Relaxed point defects in Y3NiPd (R3)

Each is one defect in a periodic cell, named by the atoms that it adds and removes. Nearby atoms may have rearranged, and its site needn't be the most stable one. Unless it was free, the lattice is the bulk crystal's, which may come from another functional.

One interstitial H atom (HNi9Pd9Y27, net moment 1.2 μB), relaxed in r2SCAN with the lattice free:
46
Lattice="-8.6889 0 0 4.3445 7.5249 0 0 0 -16.2112" pbc="T T T"
Y -4.344 7.521 -16.175
Y -0.908 3.09 -15.004
Y 2.12 5.186 -15.004
Y -1.21 6.761 -15.004
Ni -2.44 0.444 -14.562
Ni -7.08 1.885 -14.562
Ni -3.512 5.183 -14.562
Y -4.344 2.504 -14.203
Y -4.344 7.521 -12.909
Pd -5.955 0.619 -12.45
Pd -1.906 2.051 -12.45
Pd -5.171 4.842 -12.45
Y 1.134 3.233 -11.972
Y -2.107 4.92 -11.972
Y 0.975 6.884 -11.972
H 0.001 5.012 -11.192
Y -4.344 2.504 -10.764
Y -6.603 0.222 -9.572
Y -1.238 1.688 -9.572
Y -5.19 5.602 -9.572
Ni -3.523 0.193 -9.153
Ni -6.756 2.948 -9.153
Ni -2.753 4.371 -9.153
Y 0.001 5.012 -8.939
Y -4.344 2.504 -7.496
Pd -1.608 3.155 -7.065
Pd 2.413 4.548 -7.065
Pd -0.803 7.334 -7.065
Y 0.959 1.904 -6.583
Y -3.17 5.736 -6.583
Y 2.213 7.397 -6.583
Y 0.001 5.012 -5.415
Y -5.256 0.577 -4.197
Y -2.219 2.678 -4.197
Y -5.556 4.257 -4.197
Ni 0.844 2.675 -3.789
Ni -2.445 5.45 -3.789
Ni 1.603 6.912 -3.789
Y -4.344 7.521 -3.414
Y 0.001 5.012 -2.156
Pd -0.817 2.331 -1.655
Pd 2.732 5.645 -1.655
Pd -1.913 7.061 -1.655
Y -3.175 0.693 -1.172
Y -6.497 2.397 -1.172
Y -3.36 4.422 -1.172
